Relaxed structures from a DFT study of a free-standing (001) film of 6 cation layers cut from polar orthorhombic (Pca21) HfO2; polar axis c, with 4 H2O taken up on each face and 1 × (H⁺ taken off on the positive face and H⁺ added on the negative face) per 26 Å² cell

They can include metastable forms, forms that only their symmetry keeps from distorting, and reference structures, such as a clean host or a free molecule. Many lattices were held, and may come from another functional. Learned potentials proposed many of the starting structures, and made any amorphous part.

A film (16 H, 12 Hf and 32 O atoms), relaxed in r2SCAN+rVV10:
60
Lattice="5.0147 0 0 0 5.2247 0 0 0 34.8" pbc="T T F"
H 2.371 0.408 6.999
H 2.384 1.99 6.98
O 2.834 1.199 7.327
O 1.776 3.81 7.315
H 0.824 3.783 7.453
H 2.167 3.85 8.229
H 2.387 1.302 8.886
O 2.134 1.424 9.848
O 2.846 4.014 9.781
H 3.566 4.691 9.806
H 1.015 2.548 10.077
O 0.406 3.246 10.453
O 4.594 0.64 10.651
Hf 3.628 2.366 11.079
Hf 1.34 5.046 11.077
O 2.257 1.244 12.323
O 2.708 3.839 12.317
O 4.587 1.975 13.01
O 0.403 4.553 12.981
Hf 3.677 0.165 13.574
Hf 1.336 2.782 13.61
O 2.297 1.355 14.848
O 2.733 3.975 14.847
O 4.637 0.654 15.458
O 0.402 3.269 15.484
Hf 3.679 2.424 16.095
Hf 1.355 5.044 16.103
O 2.307 1.231 17.368
O 2.735 3.842 17.367
O 4.648 1.928 17.963
O 0.395 4.547 17.977
Hf 3.679 0.166 18.615
Hf 1.358 2.778 18.612
O 2.309 1.374 19.892
O 2.728 3.983 19.892
O 4.644 0.675 20.474
O 0.385 3.28 20.467
Hf 3.691 2.433 21.139
Hf 1.338 5.044 21.128
O 2.284 1.242 22.413
O 2.738 3.86 22.408
O 0.346 4.501 22.949
O 4.667 1.885 22.995
Hf 3.644 0.162 23.62
Hf 1.364 2.798 23.646
O 2.365 1.383 24.899
O 2.673 4.009 24.885
H 0.71 0.681 25.401
H 4.364 2.767 25.382
O 4.857 0.244 25.529
O 0.273 3.034 25.486
H 0.08 4.443 25.597
H 2.51 1.638 25.827
H 2.521 4.269 25.812
H 1.123 2.512 26.919
H 3.716 5.142 27.252
O 1.855 2.214 27.51
O 2.833 4.87 27.545
H 2.387 0.493 27.744
H 2.264 3.038 27.82

A film (16 H, 12 Hf and 32 O atoms), relaxed in r2SCAN+rVV10:
60
Lattice="5.0147 0 0 0 5.2247 0 0 0 34.9" pbc="T T F"
H 2.823 0.366 6.997
H 2.439 2.751 7.132
H 1.161 3.626 7.245
O 2.12 3.676 7.306
O 3.092 1.211 7.383
H 2.755 1.17 8.31
H 2.622 3.896 8.964
O 2.162 1.399 9.901
H 1.437 2.073 9.925
O 2.881 4.034 9.907
H 4.011 5.172 10.148
O 4.602 0.622 10.584
O 0.421 3.259 10.709
Hf 3.681 2.432 11.157
Hf 1.393 4.978 11.171
O 2.316 1.228 12.417
O 2.768 3.856 12.397
O 4.628 1.946 13.061
O 0.442 4.579 13.098
Hf 3.697 0.173 13.691
Hf 1.356 2.773 13.665
O 2.303 1.361 14.938
O 2.739 3.967 14.928
O 0.4 3.263 15.547
O 4.636 0.657 15.562
Hf 3.681 2.43 16.188
Hf 1.357 5.035 16.179
O 2.301 1.227 17.454
O 2.729 3.842 17.451
O 4.642 1.93 18.055
O 0.388 4.54 18.05
Hf 3.677 0.164 18.698
Hf 1.355 2.774 18.697
O 2.307 1.371 19.978
O 2.725 3.981 19.975
O 4.644 0.672 20.556
O 0.383 3.28 20.55
Hf 3.691 2.43 21.222
Hf 1.337 5.041 21.213
O 2.285 1.239 22.498
O 2.738 3.856 22.492
O 0.346 4.496 23.034
O 4.669 1.881 23.077
Hf 3.645 0.158 23.705
Hf 1.365 2.793 23.73
O 2.367 1.379 24.984
O 2.674 4.005 24.97
H 0.714 0.675 25.485
H 4.365 2.761 25.467
O 4.859 0.239 25.613
O 0.274 3.028 25.57
H 0.082 4.438 25.68
H 2.512 1.634 25.913
H 2.524 4.263 25.898
H 1.127 2.506 27.005
H 3.724 5.134 27.335
O 1.861 2.207 27.592
O 2.842 4.861 27.631
H 2.395 0.484 27.83
H 2.271 3.031 27.903

A film (16 H, 12 Hf and 32 O atoms), relaxed in r2SCAN+rVV10:
60
Lattice="5.0147 0 0 0 5.2247 0 0 0 35" pbc="T T F"
H 2.472 1.997 6.995
H 4.089 3.953 7.169
H 2.824 4.859 7.154
O 2.143 1.148 7.324
O 3.14 3.929 7.329
H 2.15 1.259 8.305
H 2.888 3.951 9.046
O 2.139 1.406 10.012
O 2.887 4.031 10.031
H 1.421 2.091 10.094
H 3.986 5.152 10.306
O 4.595 0.617 10.695
O 0.415 3.245 10.83
Hf 3.671 2.421 11.272
Hf 1.384 4.972 11.273
O 2.302 1.217 12.523
O 2.75 3.846 12.506
O 4.608 1.941 13.179
O 0.426 4.576 13.204
Hf 3.681 0.164 13.801
Hf 1.338 2.768 13.772
O 2.283 1.355 15.045
O 2.719 3.96 15.036
O 4.615 0.65 15.674
O 0.381 3.258 15.653
Hf 3.661 2.425 16.295
Hf 1.338 5.03 16.287
O 2.281 1.222 17.56
O 2.709 3.837 17.557
O 4.621 1.926 18.164
O 0.369 4.536 18.159
Hf 3.657 0.16 18.804
Hf 1.336 2.77 18.804
O 2.287 1.366 20.084
O 2.706 3.975 20.081
O 4.623 0.667 20.663
O 0.363 3.274 20.657
Hf 3.671 2.425 21.328
Hf 1.317 5.037 21.318
O 2.265 1.235 22.603
O 2.718 3.852 22.597
O 0.326 4.493 23.139
O 4.648 1.877 23.184
Hf 3.625 0.154 23.81
Hf 1.345 2.789 23.835
O 2.346 1.375 25.089
O 2.654 4.001 25.074
H 0.693 0.672 25.589
H 4.345 2.759 25.57
O 4.839 0.236 25.718
O 0.254 3.026 25.674
H 0.061 4.435 25.785
H 2.491 1.631 26.017
H 2.503 4.26 26.002
H 1.106 2.505 27.106
H 3.7 5.133 27.438
O 1.84 2.206 27.694
O 2.818 4.861 27.733
H 2.371 0.484 27.932
H 2.249 3.031 28.005
